Relaxed structures: AlAs/GaAs on In0.4375Al0.5625As(110)

Each layer is strained to the substrate's lattice, and an alloy is one quasirandom cell.

Bulk AlAs, strained in its (110) plane (AlAs), relaxed in r2SCAN+rVV10:
{"group": "Imm2", "cell": {"a": 3.941, "b": 4.137, "c": 5.85}, "sites": [["Al", "2b", 0, 0.5, 0.2529], ["As", "2a", 0, 0, 0.4971]]}

Bulk GaAs, strained in its (110) plane (GaAs), relaxed in r2SCAN+rVV10:
{"group": "Imm2", "cell": {"a": 3.934, "b": 4.137, "c": 5.85}, "sites": [["As", "2a", 0, 0, 0.4973], ["Ga", "2b", 0, 0.5, 0.2527]]}

A superlattice of the two layers (8 Al, 16 As and 8 Ga atoms), relaxed in r2SCAN:
32
Lattice="4.1366 0 0 0 5.85 0 0 0 31.4989" pbc="T T T"
As 2.068 4.405 0.998
Al 0 5.83 0.993
As 0 1.477 2.962
Al 2.068 2.904 2.961
As 2.068 4.402 4.93
Al 0 5.829 4.93
As 0 1.477 6.899
Al 2.068 2.904 6.899
As 2.068 4.402 8.867
Al 0 5.829 8.867
As 0 1.478 10.836
Al 2.068 2.905 10.836
As 2.068 4.403 12.803
Al 0 5.829 12.804
As 0 1.481 14.766
Al 2.068 2.905 14.771
As 2.068 4.405 16.734
Ga 0 5.838 16.74
As 0 1.481 18.708
Ga 2.068 2.914 18.707
As 2.068 4.405 20.676
Ga 0 5.838 20.675
As 0 1.48 22.645
Ga 2.068 2.912 22.645
As 2.068 4.405 24.614
Ga 0 5.837 24.614
As 0 1.479 26.583
Ga 2.068 2.912 26.584
As 2.068 4.405 28.553
Ga 0 5.839 28.553
As 0 1.478 30.527
Ga 2.068 2.912 30.521
